Relaxed structures: amorphous In38Sn36Al26 oxide

A learned potential made each cell by melting and quenching, and DFT then relaxed it at 0 K.

A cell of the glass, with its volume free (Al10In14O62Sn13), relaxed in r2SCAN+rVV10:
99
Lattice="10.7678 0 0 0 10.7678 0 0 0 10.7678" pbc="T T T"
Al 2.608 0.405 0.006
O 1.115 1.362 0.019
In 6.389 10.046 0.037
O 7.361 8.028 0.257
In 2.574 4.572 0.502
O 2.588 9.37 0.459
O 4.148 1.102 0.585
In 10.043 0.561 0.668
O 6.721 2.849 0.719
O 0.436 3.907 0.721
O 4.416 3.71 0.753
O 8.253 10.345 0.966
O 3.742 6.362 1.065
In 5.95 6.805 1.326
O 9.99 6.892 1.421
O 10.741 9.584 1.631
Sn 8.953 8.735 1.949
O 5.598 10.282 2.033
O 2.443 0.485 2.242
O 6.857 5.275 2.342
Sn 1.781 9.441 2.338
Al 4.203 0.655 2.374
Sn 5.796 3.588 2.399
O 1.708 5.077 2.613
O 9.878 1.796 2.654
Sn 0.253 3.417 2.705
O 1.713 7.516 2.691
Al 0.275 6.444 2.852
O 4.727 7.844 2.932
O 7.356 7.909 2.853
Sn 3.35 6.424 3.126
O 4.609 2.163 3.186
O 10.007 5 3.274
O 4.421 4.768 3.518
O 8.981 10.078 3.616
O 7.139 2.629 3.73
In 8.253 6.059 3.679
Sn 5.961 9.266 3.737
O 9.957 7.515 3.857
Sn 8.585 1.291 4.201
O 1.402 2.795 4.206
O 4.251 10.569 4.215
O 1.563 9.6 4.4
O 6.877 0.075 4.846
In 2.983 4.05 4.919
In 10.342 9.246 4.969
In 5.483 1.725 5.076
O 2.72 6.233 5.062
Al 2.868 10.346 5.321
O 9.511 3.058 5.433
O 6.401 8.242 5.394
O 7.665 5.649 5.532
O 9.981 0.588 5.691
Sn 0.509 2.199 5.985
O 2.173 0.952 6.209
O 4.203 3.001 6.163
O 6.842 2.282 6.49
Al 6.683 6.79 6.493
O 3.582 9.175 6.478
O 1.659 3.758 6.695
In 8.103 3.901 6.768
O 4.976 6.392 6.754
Sn 3.117 7.189 6.843
In 6.713 9.759 6.799
O 10.308 9.134 7.009
O 1.093 6.72 7.217
O 5.179 0.306 7.392
O 7.283 7.988 7.749
In 3.169 2.145 7.82
Sn 9.834 0.117 7.887
O 7.894 0.252 7.921
O 7.137 5.485 7.878
O 0.118 1.817 8.024
Al 6.583 1.617 8.16
Al 3.927 9.921 8.229
Sn 1.393 5.027 8.268
In 5.17 4.91 8.404
O 3.268 5.766 8.465
O 2.592 8.457 8.554
O 7.625 3.021 8.681
In 0.437 8.223 8.691
O 4.926 2.897 8.851
O 2.959 0.42 8.991
O 10.43 4.308 8.969
O 9.588 7.043 9.318
O 2.083 3.391 9.381
Sn 7.57 6.826 9.381
O 4.954 9.112 9.488
O 10.414 10.006 9.562
O 6.245 1.022 9.805
Al 0.346 2.68 9.763
O 5.65 6.302 9.986
O 1.359 6.155 10.181
In 3.524 7.684 10.235
Al 8.024 3.272 10.348
O 9.462 2.277 10.439
Al 5.205 2.3 10.575
O 8.263 5.053 10.579
Sn 10.187 5.612 10.623

A cell of the glass, with its volume free (Al10In14O64Sn14), relaxed in r2SCAN+rVV10:
102
Lattice="10.8466 0 0 0 10.8466 0 0 0 10.8466" pbc="T T T"
In 10.155 4.499 0.118
O 0.109 6.566 0.097
O 4.879 0.039 0.366
O 4.84 4.986 0.52
Al 0.691 10.383 0.678
O 0.629 1.332 0.87
O 3.263 2.652 0.947
O 6.465 2.456 1.036
O 6.49 8.126 0.977
Al 4.997 9.115 1.019
In 8.306 9.261 0.956
O 2.365 5.681 1.103
O 7.377 4.893 1.6
O 10.268 9.66 1.614
O 3.54 8.145 1.671
O 9.136 7.342 2.086
O 10.182 4.51 2.223
Sn 1.947 1.72 2.278
In 4.822 2.355 2.331
In 0.638 6.043 2.336
O 1.948 10.508 2.289
In 4.003 6.012 2.377
Sn 7.637 3.164 2.676
In 7.286 6.811 2.705
O 4.947 9.918 2.747
O 9.273 2.252 3.043
Al 3.237 9.473 2.953
O 7.911 9.597 3.056
O 0.773 7.84 3.337
O 1.273 3.229 3.418
O 4.596 4.18 3.427
Sn 9.805 8.747 3.365
O 3.396 1.645 3.625
O 6.411 1.889 3.653
O 5.521 6.573 3.716
Al 10.377 3.433 3.775
O 2.407 5.876 3.864
In 6.421 10.705 4.029
O 7.374 4.527 4.229
Al 1.932 7.393 4.607
O 3.118 8.708 4.551
Al 5.676 5.002 4.689
O 8.323 7.31 4.718
In 2.891 3.602 4.797
O 10.143 4.93 4.956
O 10.04 9.434 5.173
O 10.441 2.461 5.349
Sn 8.384 5.523 5.811
O 7.818 10.605 5.782
O 5.279 10.731 5.895
O 4.618 4.243 5.99
In 9.777 0.644 6.052
O 6.447 5.749 6.231
O 1.15 7.466 6.153
O 3.071 2.062 6.328
Sn 8.356 8.635 6.288
In 4.358 8.893 6.299
O 0.942 0.194 6.423
O 1.807 4.623 6.391
Sn 10.779 3.931 6.735
O 3.712 6.891 6.906
Al 6.618 0.266 7.043
O 6.383 8.398 6.998
O 6.798 2.029 7.106
O 8.765 4.004 7.165
Al 1.89 1.331 7.313
In 4.792 2.471 7.296
O 8.892 6.925 7.295
In 0.847 9.233 7.268
Sn 4.981 5.548 7.614
Sn 1.808 6.248 7.623
O 9.585 9.526 7.647
O 3.006 9.636 7.721
O 0.63 2.457 7.842
O 9.042 1.166 8.018
O 0.057 5.371 8.229
Al 8.204 2.716 8.266
O 7.086 10.357 8.589
O 4.266 3.96 8.729
O 4.951 0.929 8.777
O 0.834 7.801 8.771
O 2.226 1.066 9.067
O 6.125 6.181 9.119
Al 8.933 10.482 9.084
Sn 9.803 6.929 9.175
In 6.499 8.285 9.153
O 2.87 6.03 9.335
O 6.853 3.083 9.431
Sn 3.543 10.425 9.522
Sn 0.335 1.855 9.746
O 9.452 2.898 9.823
O 8.594 8.503 9.792
O 10.582 10.728 9.883
O 4.608 8.703 10.008
O 8.55 5.557 10.067
Sn 6.353 1.148 10.289
O 1.192 3.659 10.326
Sn 3.094 4.29 10.501
Sn 6.69 4.796 10.544
O 8.064 0.231 10.735
In 2.126 7.489 10.678
O 2.04 9.566 10.654

A cell of the glass, with its volume free (Al9In15O64Sn14), relaxed in r2SCAN+rVV10:
102
Lattice="10.8114 0 0 0 10.8114 0 0 0 10.8114" pbc="T T T"
O 1.122 0.634 0.277
O 9.128 2.487 0.344
O 2.078 8.818 0.291
O 6.619 9.061 0.408
O 9.685 5.798 0.534
Sn 8.43 7.512 0.518
O 0.731 3.879 0.569
Sn 4.571 8.987 0.653
O 6.694 1.422 0.846
In 6.576 4.614 0.753
O 4.065 0.103 0.882
Al 1.705 2.313 0.888
O 4.504 4.534 0.901
O 4.235 7.098 1.047
Sn 0.597 9.771 1.255
Sn 9.865 3.768 1.833
In 8.391 0.812 1.859
Sn 5.134 1.233 2.124
O 3.163 2.358 2.121
O 0.431 2.185 2.178
O 7.963 4.586 2.23
O 9.673 10.09 2.217
O 7.946 7.453 2.393
O 4.609 8.94 2.695
O 5.828 3.071 2.796
Sn 3.903 4.081 2.819
O 2.836 5.689 2.869
Al 3.906 7.123 2.915
O 1.433 10.366 3.039
O 8.848 2.422 3.062
O 6.764 0.017 3.205
O 10.675 7.579 3.401
In 6.557 8.6 3.471
O 10.418 4.748 3.584
O 5.479 6.578 3.638
Al 7.448 3.318 3.659
Sn 0.772 1.39 3.888
In 8.976 6.321 3.89
O 4.421 0.846 4.024
O 2.896 7.92 4.132
In 9.988 9.349 4.257
In 3.224 9.909 4.27
O 1.582 3.112 4.633
O 9.969 0.574 4.711
O 7.556 4.784 4.724
O 4.408 4.05 4.786
O 8.241 8.375 4.821
In 1.235 7.091 4.886
O 7.368 2.14 5.143
Sn 6.166 0.471 5.24
Al 0.336 4.316 5.204
O 1.985 0.701 5.307
Sn 5.716 5.582 5.373
O 5.773 9.243 5.435
In 3.356 2.359 5.599
O 0.544 8.893 5.843
O 9.966 5.993 5.922
O 10.01 3.173 5.999
O 1.642 5.366 5.967
Sn 9.008 1.36 6.326
O 4.25 6.455 6.409
O 6.974 6.812 6.426
O 3.24 9.761 6.426
O 4.967 1.441 6.526
Al 7.424 8.626 6.477
O 7.685 10.583 6.477
In 8.379 4.305 6.714
Sn 1.4 10.384 6.938
O 6.233 4.467 7.064
In 4.376 8.388 7.31
O 10.396 0.408 7.435
O 3.444 3.51 7.526
Al 9.719 6.801 7.524
Sn 2.896 5.537 7.591
O 8.931 8.373 7.577
O 8.185 2.434 7.856
O 2.2 1.157 8.015
In 5.464 2.83 8.015
O 6.331 8.506 8.049
O 2.611 7.46 8.092
O 8.717 5.57 8.328
O 1.268 4.31 8.55
In 6.568 6.109 8.495
Al 2.206 2.798 8.635
O 0.149 6.939 8.815
O 1.151 9.537 8.809
In 9.819 9.778 8.86
O 4.425 5.689 9.125
O 5.908 1.219 9.164
In 6.43 10.078 9.361
Al 1.617 7.893 9.501
O 4.238 9.474 9.472
O 6.651 3.761 9.694
O 8.352 0.086 9.763
Sn 7.717 2.033 9.829
In 2.781 0.188 9.861
Sn 0.317 5.313 10.053
O 2.749 2.42 10.231
O 2.047 6.277 10.418
O 6.963 6.443 10.52
Al 3.725 5.818 10.76
O 9.973 8.694 10.753

A cell of the glass, with its volume free (Al10In14O62Sn13), relaxed in r2SCAN+rVV10:
99
Lattice="10.6733 0 0 0 10.6733 0 0 0 10.6733" pbc="T T T"
O 6.352 9.651 0.013
O 9.216 0.423 0.321
O 4.971 5.806 0.307
O 3.87 8.363 0.301
O 3.772 0.777 0.514
In 0.393 1.363 0.465
In 2.921 6.504 0.493
Sn 5.863 7.709 0.547
In 9.674 7.371 0.743
Al 9.2 4.021 0.802
In 5.847 3.758 0.918
O 1.367 10.055 0.957
O 6.58 1.637 1.053
O 1.052 7.252 1.289
O 7.675 7.352 1.327
Al 8.177 1.098 1.554
O 9.155 2.571 1.867
O 9.49 5.409 1.897
O 2.626 5.217 2.034
O 1.525 2.031 2.076
O 4.287 3.152 2.105
Al 1.034 8.834 2.151
Sn 3.436 1.39 2.427
O 5.373 7.357 2.638
O 10.028 8.693 2.578
In 0.725 5.461 2.658
O 6.487 4.627 2.892
O 4.605 10.327 2.94
O 8.101 10.615 2.859
In 4.354 5.101 3.188
In 7.519 6.5 3.21
O 2.276 9.004 3.346
In 10.548 2.337 3.486
O 0.004 0.357 3.786
Sn 4.147 8.474 3.943
Al 9.355 9.75 3.944
In 6.382 0.095 3.971
O 6.007 2.128 3.973
Al 7.145 3.54 4.281
O 0.886 6.691 4.32
O 3.064 1.336 4.431
O 0.626 4.069 4.352
O 8.731 2.72 4.547
O 3.614 6.591 4.519
O 8.432 7.881 4.52
O 3.421 4.008 4.743
In 1.681 10.363 4.877
O 7.98 5.192 4.952
O 5.833 8.982 5.04
Sn 4.528 2.437 5.401
Sn 2.08 5.373 5.397
O 10.501 9.216 5.432
O 8.077 10.232 5.388
O 6.007 3.883 5.706
Sn 10.184 7.225 5.664
O 3.345 9.33 5.743
Al 7.395 8.452 5.993
In 9.523 3.875 6.121
O 5.596 0.841 6.296
Al 6.846 5.277 6.412
O 6.413 6.975 6.462
O 0.128 5.461 6.594
O 1.291 0.361 6.825
Sn 7.661 0.666 7.007
O 1.072 7.729 6.969
Sn 4.77 9.722 7.048
O 3.487 2.544 7.126
O 8.095 2.588 7.118
O 8.853 7.753 7.096
O 2.883 5.658 7.172
O 6.745 9.428 7.498
O 0.217 3.139 7.638
O 8.173 5.162 7.667
Sn 0.254 9.454 7.663
Sn 1.776 1.922 7.949
O 5.666 5.122 8.008
Al 2.444 7.268 8.025
O 4.217 7.855 8.034
O 9.356 10.607 7.996
Al 5.69 6.903 8.079
In 3.931 4.181 8.432
Al 8.605 6.772 8.631
In 7.221 3.493 8.754
O 4.198 10.642 8.783
O 1.828 8.827 8.891
O 7.117 1.043 8.966
Sn 0.575 4.651 9.026
O 2.238 3.45 9.29
O 6.912 7.215 9.306
O 1.949 6.149 9.39
O 1.417 0.727 9.455
O 9.45 8.278 9.538
O 5.287 2.914 9.625
O 9.744 5.808 9.678
In 8.18 9.88 9.653
Sn 5.521 0.859 10.177
Sn 2.773 9.951 10.209
O 10.582 3.451 10.548
O 7.673 4.125 10.654

A cell of the glass, with its volume free (Al10In14O62Sn13), relaxed in r2SCAN+rVV10:
99
Lattice="10.909 0 0 0 10.909 0 0 0 10.909" pbc="T T T"
O 2.413 1.831 0.121
O 9.439 1.011 0.231
Sn 4.389 1.158 0.244
O 5.204 6.956 0.248
O 10.824 7.323 0.546
O 5.075 2.861 0.726
O 8.321 3.323 0.714
Sn 8.807 7.861 0.893
O 10.801 2.882 0.998
O 3.11 8.877 1.043
Sn 1.767 3.545 1.159
O 3.321 4.913 1.242
In 0.953 8.964 1.345
O 6.328 5.187 1.645
Al 7.919 4.581 1.888
O 8.946 6.034 1.945
O 4.612 0.243 2.009
Sn 9.235 2.063 2.036
Al 5.922 6.848 2.041
O 7.12 8.217 1.989
O 9.845 9.261 1.976
O 7.83 0.606 2.519
O 1.037 4.96 2.523
Sn 2.725 6.135 2.678
O 4.328 7.369 2.761
O 2.426 2.624 2.854
Sn 3.89 9.409 2.884
O 1.255 7.5 3.113
O 1.844 9.98 3.072
Al 9.143 10.382 3.097
O 10.315 0.841 3.282
O 8.75 3.664 3.31
In 10.399 5.932 3.388
Sn 5.999 0.806 3.564
O 6.107 2.852 3.612
In 1.509 1.023 3.654
O 5.713 9.703 3.728
O 6.634 6.709 3.869
In 4.11 3.257 4.035
Al 6.978 8.459 3.994
O 3.36 5.175 4.269
O 8.441 9.407 4.332
O 4.131 1.117 4.469
Al 1.584 8.515 4.582
O 3.285 8.882 4.807
In 7.742 3.001 5.102
O 7.191 0.982 5.238
O 9.525 6.385 5.156
O 0.17 9.272 5.366
O 1.55 0.876 5.676
O 1.427 7.122 5.767
In 6.499 6.264 5.86
O 6.543 8.474 5.87
O 3.798 3.41 6.217
In 8.025 10.261 6.245
In 2.73 5.49 6.26
O 6.549 4.197 6.394
Al 0.441 10.667 6.431
In 3.548 1.142 6.485
Sn 10.438 7.517 6.476
In 4.495 8.479 6.509
O 9.121 3.32 6.666
O 4.535 6.44 6.683
O 9.834 0.557 6.776
O 1.163 4.646 7.243
O 4.377 10.311 7.213
O 9.092 8.758 7.332
O 7.752 6.475 7.523
Al 9.735 2.039 7.688
Sn 5.11 3.548 7.783
O 1.24 10.006 7.817
O 5.304 1.605 7.891
In 8.087 4.528 8.149
O 2.582 1.792 8.218
O 7.242 10.471 8.17
O 0.172 7.33 8.395
Al 5.432 10.793 8.585
Sn 1.814 3.551 8.705
Sn 7.686 8.129 8.726
Al 1.259 8.636 8.92
O 5.679 8.67 8.887
O 8.508 2.029 8.986
O 0.123 2.164 8.99
O 3.699 4.304 9.005
O 2.804 7.849 9.038
O 6.32 4.324 9.169
O 9.655 4.311 9.426
In 1.614 0.512 9.509
O 3.837 10.56 9.834
Sn 8.015 0.319 9.952
In 10.628 5.984 9.954
O 8.434 6.784 10.104
O 6.096 0.401 10.288
Al 9.683 2.763 10.35
O 1.292 4.567 10.343
Sn 4.188 8.43 10.272
O 8.376 9.296 10.307
O 0.874 9.687 10.319
In 5.059 4.763 10.833

A cell of the glass, with its volume free (Al10In14O64Sn14), relaxed in r2SCAN+rVV10:
102
Lattice="10.8245 0 0 0 10.8245 0 0 0 10.8245" pbc="T T T"
O 10.438 1.046 0.104
O 1.864 8.375 0.118
O 5.203 2.646 0.247
In 5.841 5.904 0.186
O 1.79 2.665 0.431
Sn 1.062 10.331 0.428
In 1.263 6.377 0.534
O 8.154 9.934 0.606
In 9.118 4.708 0.724
In 9.055 8.005 0.812
O 2.944 5.125 1.087
Sn 4.185 9.203 1.097
O 2.852 10.671 1.369
O 6.519 0.882 1.497
O 0.151 4.959 1.68
O 8.377 3.071 1.815
O 5.98 4.731 1.879
Sn 6.369 2.766 1.985
In 9.801 1.573 2.133
Al 7.367 10.263 2.208
In 1.844 3.722 2.345
O 10.692 7.816 2.273
O 0.326 10.482 2.256
O 3.625 2.57 2.527
O 8.62 6.009 2.524
O 5.708 9.503 2.481
O 3.303 8.336 2.704
O 8.288 8.68 2.793
O 8.783 0.117 3.175
O 5.793 6.838 3.162
Al 9.996 9.425 3.171
O 0.355 2.56 3.273
Sn 10.495 6.007 3.428
In 2.218 10.07 3.376
O 1.636 5.608 3.61
Al 5.698 5.029 3.658
O 6.044 3.035 3.923
Sn 7.649 7.181 3.99
Sn 4.888 8.395 4.055
O 4.15 4.617 4.337
Sn 3.949 2.496 4.438
O 2.36 0.925 4.541
O 0.428 9.293 4.473
O 10.137 4.61 4.947
O 6.986 5.458 4.855
O 9.484 7.19 4.865
O 3.792 9.747 5.032
O 6.685 8.608 5.174
Sn 0.164 2.767 5.268
O 2.184 3.373 5.341
Sn 2.695 5.569 5.301
O 4.014 7.082 5.416
O 8.992 2.282 5.517
In 8.151 4.117 5.766
O 0.024 0.827 5.893
Al 1.631 0.207 6.029
Sn 10.655 8.288 6.104
O 1.132 6.582 6.181
O 4.566 2.334 6.325
Al 9.077 0.714 6.444
O 9.12 9.65 6.419
O 7.164 0.418 6.464
In 3.509 8.563 6.738
Al 7.339 9.398 6.777
O 1.46 9.412 6.901
Al 6.065 1.692 7.092
Al 2.745 2.996 7.148
O 2.463 1.171 7.169
O 3.126 4.835 7.181
O 7.066 3.129 7.348
O 0.776 3.283 7.398
O 8.994 4.928 7.636
In 0.266 5.321 7.742
O 6.93 7.762 7.734
O 4.812 9.621 7.923
O 10.315 7.469 7.957
O 9.445 1.29 8.199
O 2.935 7.512 8.388
In 3.655 0.484 8.72
O 5.5 1.368 8.728
Al 3.168 5.808 8.656
O 7.56 9.936 8.702
In 8.407 6.627 8.798
O 2.967 2.719 8.948
Sn 8.308 3.217 8.896
In 1.142 8.54 8.918
In 0.748 2.283 9.413
O 1.579 5.486 9.404
Sn 6.038 8.783 9.351
O 1.772 10.794 9.446
O 4.456 5.118 9.64
Sn 8.936 0.075 9.805
O 10.003 3.624 9.859
O 7.517 4.796 10.037
O 7.691 1.703 10.13
O 10.346 9.371 10.097
Al 6.014 1.159 10.467
O 9.878 6.477 10.491
O 7.283 7.46 10.464
O 5.139 10.362 10.485
Sn 3.489 3.598 10.683
O 4.764 7.755 10.67
